Relaxed structures from a DFT study of these cases:
- Zr (P63/mmc)
- pseudomorphic Zr on bare MgO(100)

They can include metastable forms and reference structures, such as a clean host or a free molecule. Learned potentials proposed many of the starting structures, and made any amorphous part.

Whole layers (Mg3O3Zr, net moment 0.8 μB), relaxed in r2SCAN+rVV10 with the first 2 atoms held:
7
Lattice="2.9664 0 0 0 2.9664 0 0 0 26.2" pbc="T T F"
O 0 0 2
Mg 1.483 1.483 2.04
Mg 0 0 4.115
O 1.483 1.483 4.125
O 0 0 6.214
Mg 1.483 1.483 6.231
Zr 0 0 8.543

Whole layers (Mg3O3Zr, net moment 1.1 μB), relaxed in r2SCAN+rVV10 with the first 2 atoms held:
7
Lattice="2.9664 0 0 0 2.9664 0 0 0 26.2" pbc="T T F"
O 0 0 2
Mg 1.483 1.483 2.04
Mg 0 0 4.12
O 1.483 1.483 4.122
O 0 0 6.236
Mg 1.483 1.483 6.209
Zr 1.483 1.483 10.349

Whole layers (Mg3O3Zr, net moment 0.5 μB), relaxed in r2SCAN+rVV10 with the first 2 atoms held:
7
Lattice="2.9664 0 0 0 2.9664 0 0 0 26.2" pbc="T T F"
O 0 0 2
Mg 1.483 1.483 2.04
Mg 0 0 4.119
O 1.483 1.483 4.122
O 0 0 6.236
Mg 1.483 1.483 6.217
Zr 1.483 0 8.973

Whole layers (Mg3O3Zr, net moment 0.6 μB), relaxed in PBEsol with the first 2 atoms held:
7
Lattice="2.9664 0 0 0 2.9664 0 0 0 26.2" pbc="T T F"
O 0 0 2
Mg 1.483 1.483 2.04
Mg 0 0 4.128
O 1.483 1.483 4.141
O 0 0 6.244
Mg 1.483 1.483 6.261
Zr 0 0 8.545

Whole layers (Mg3O3Zr, net moment 0.5 μB), relaxed in rev-vdW-DF2 with the first 2 atoms held:
7
Lattice="2.9664 0 0 0 2.9664 0 0 0 26.2" pbc="T T F"
O 0 0 2
Mg 1.483 1.483 2.04
Mg 0 0 4.143
O 1.483 1.483 4.16
O 0 0 6.277
Mg 1.483 1.483 6.29
Zr 0 0 8.613

Whole layers (Mg3O3Zr2, net moment 0.3 μB), relaxed in r2SCAN+rVV10 with the first 2 atoms held:
8
Lattice="2.9664 0 0 0 2.9664 0 0 0 26.2" pbc="T T F"
O 0 0 2
Mg 1.483 1.483 2.04
Mg 0 0 4.116
O 1.483 1.483 4.124
O 0 0 6.217
Mg 1.483 1.483 6.226
Zr 0 0 8.679
Zr 1.483 1.483 10.983

Whole layers (Mg3O3Zr2, net moment 0.4 μB), relaxed in r2SCAN+rVV10 with the first 2 atoms held:
8
Lattice="2.9664 0 0 0 2.9664 0 0 0 26.2" pbc="T T F"
O 0 0 2
Mg 1.483 1.483 2.04
Mg 0 0 4.119
O 1.483 1.483 4.123
O 0 0 6.236
Mg 1.483 1.483 6.218
Zr 1.483 0 9.226
Zr 0 1.483 11.435

Whole layers (Mg3O3Zr2), relaxed in r2SCAN+rVV10 with the first 2 atoms held:
8
Lattice="2.9664 0 0 0 2.9664 0 0 0 26.2" pbc="T T F"
O 0 0 2
Mg 1.483 1.483 2.04
Mg 0 0 4.12
O 1.483 1.483 4.122
O 0 0 6.238
Mg 1.483 1.483 6.21
Zr 1.483 1.483 10.254
Zr 0 0 12.447

Whole layers (Mg3O3Zr2, net moment 0.3 μB), relaxed in PBEsol with the first 2 atoms held:
8
Lattice="2.9664 0 0 0 2.9664 0 0 0 26.2" pbc="T T F"
O 0 0 2
Mg 1.483 1.483 2.04
Mg 0 0 4.13
O 1.483 1.483 4.141
O 0 0 6.25
Mg 1.483 1.483 6.26
Zr 0 0 8.683
Zr 1.483 1.483 10.957

Whole layers (Mg3O3Zr2, net moment 0.2 μB), relaxed in rev-vdW-DF2 with the first 2 atoms held:
8
Lattice="2.9664 0 0 0 2.9664 0 0 0 26.2" pbc="T T F"
O 0 0 2
Mg 1.483 1.483 2.04
Mg 0 0 4.145
O 1.483 1.483 4.157
O 0 0 6.28
Mg 1.483 1.483 6.289
Zr 0 0 8.747
Zr 1.483 1.483 11.05

Whole layers (Mg3O3Zr3, net moment 0.3 μB), relaxed in r2SCAN+rVV10 with the first 2 atoms held:
9
Lattice="2.9664 0 0 0 2.9664 0 0 0 26.2" pbc="T T F"
O 0 0 2
Mg 1.483 1.483 2.04
Mg 0 0 4.117
O 1.483 1.483 4.124
O 0 0 6.218
Mg 1.483 1.483 6.227
Zr 0 0 8.605
Zr 1.483 1.483 11.26
Zr 0 0 13.543

Whole layers (Mg3O3Zr3, net moment 0.6 μB), relaxed in r2SCAN+rVV10 with the first 2 atoms held:
9
Lattice="2.9664 0 0 0 2.9664 0 0 0 26.2" pbc="T T F"
O 0 0 2
Mg 1.483 1.483 2.04
Mg 0 0 4.119
O 1.483 1.483 4.123
O 0 0 6.234
Mg 1.483 1.483 6.218
Zr 1.483 0 9.172
Zr 0 1.483 11.568
Zr 1.483 0 13.926

Whole layers (Mg3O3Zr3, net moment 0.1 μB), relaxed in r2SCAN+rVV10 with the first 2 atoms held:
9
Lattice="2.9664 0 0 0 2.9664 0 0 0 26.2" pbc="T T F"
O 0 0 2
Mg 1.483 1.483 2.04
Mg 0 0 4.12
O 1.483 1.483 4.122
O 0 0 6.238
Mg 1.483 1.483 6.21
Zr 1.483 1.483 10.253
Zr 0 0 12.614
Zr 1.483 1.483 14.983

Whole layers (Mg3O3Zr3), relaxed in PBEsol with the first 2 atoms held:
9
Lattice="2.9664 0 0 0 2.9664 0 0 0 26.2" pbc="T T F"
O 0 0 2
Mg 1.483 1.483 2.04
Mg 0 0 4.129
O 1.483 1.483 4.14
O 0 0 6.248
Mg 1.483 1.483 6.259
Zr 0 0 8.611
Zr 1.483 1.483 11.17
Zr 0 0 13.428

Whole layers (Mg3O3Zr3), relaxed in rev-vdW-DF2 with the first 2 atoms held:
9
Lattice="2.9664 0 0 0 2.9664 0 0 0 26.2" pbc="T T F"
O 0 0 2
Mg 1.483 1.483 2.04
Mg 0 0 4.144
O 1.483 1.483 4.159
O 0 0 6.281
Mg 1.483 1.483 6.288
Zr 0 0 8.675
Zr 1.483 1.483 11.284
Zr 0 0 13.575
